Relaxed structures: GaAs0.8125Sb0.1875/In0.75Ga0.25As on InP(001)

Each layer is strained to the substrate's lattice, and an alloy is one quasirandom cell.

A superlattice of the two layers (As44Ga29In19Sb4), relaxed in r2SCAN:
96
Lattice="8.3226 0 0 0 8.3226 0 0 0 35.0349" pbc="T T T"
Ga 0.006 0.022 0.729
Ga 0.005 4.137 0.769
Ga 4.157 4.164 0.8
Ga 4.158 8.317 0.791
As 2.061 0.015 2.129
As 6.263 0.013 2.12
As 2.067 4.145 2.146
As 6.256 4.147 2.136
Ga 2.08 2.078 3.531
Ga 6.243 2.077 3.525
Ga 1.995 6.244 3.459
Ga 6.329 6.244 3.454
As 4.163 2.078 4.925
As 8.321 2.079 4.88
As -0.001 6.243 4.882
Sb 4.163 6.244 4.921
Ga -0.001 0.007 6.241
Ga 0 4.155 6.241
Ga 4.162 0.089 6.379
Ga 4.163 4.072 6.378
As 2.028 0.017 7.668
As 6.295 0.017 7.669
As 2.027 4.146 7.671
As 6.296 4.146 7.672
Ga 1.966 2.079 9.043
Ga 6.358 2.079 9.043
Ga 1.982 6.246 9.025
Ga 6.343 6.246 9.025
As 0 2.075 10.498
Sb 4.162 2.081 10.486
Sb 4.163 6.247 10.487
As 0.001 6.251 10.495
Ga 0 0.018 11.892
Ga 0.001 4.148 11.856
Ga 4.163 0.003 12.043
Ga 4.163 4.164 12.036
As 2.047 0.018 13.333
As 6.277 0.019 13.337
As 2.029 4.155 13.297
As 6.297 4.154 13.301
Ga 1.98 6.232 14.646
Ga 6.345 6.232 14.65
Ga 2.064 2.105 14.713
Ga 6.263 2.105 14.72
As 0.006 2.085 16.078
As 4.159 2.179 16.083
As 0.003 6.241 16.077
Sb 4.161 6.167 16.089
In 0.008 0.004 17.658
In 4.157 0.098 17.662
Ga 4.159 4.082 17.652
In 0.007 4.158 17.664
As 2.196 4.149 19.133
As 6.131 4.138 19.112
As 6.234 0.011 19.208
As 2.093 8.322 19.23
In 6.194 2.099 20.749
In 6.171 6.214 20.719
In 2.132 2.099 20.757
In 2.161 6.213 20.769
As 8.32 2.092 22.226
As 8.304 6.228 22.218
As 4.167 2.079 22.409
As 4.194 6.237 22.445
Ga 4.18 0.018 23.795
In 8.294 0.006 23.781
Ga 4.181 4.138 23.79
In 8.295 4.154 23.784
As 2.176 4.162 25.182
As 2.183 8.318 25.206
As 6.129 0.092 25.3
As 6.139 4.069 25.277
In 2.132 2.094 26.759
Ga 6.173 2.098 26.756
In 2.149 6.225 26.763
In 6.18 6.228 26.764
As 8.216 2.08 28.135
As 0.003 6.245 28.233
As 4.253 2.168 28.312
As 4.166 6.146 28.411
In 4.182 0.019 29.824
In 8.297 0.027 29.763
Ga 4.186 4.137 29.809
In 8.304 4.136 29.759
As 2.17 4.135 31.226
As 2.062 0.015 31.33
As 6.157 4.158 31.273
As 6.257 8.319 31.379
In 2.092 6.21 32.844
In 2.107 2.104 32.875
In 6.218 2.106 32.89
In 6.233 6.209 32.899
As 0.005 2.102 34.422
As 4.157 2.084 34.493
As 0.015 6.217 34.454
As 4.148 6.235 34.475
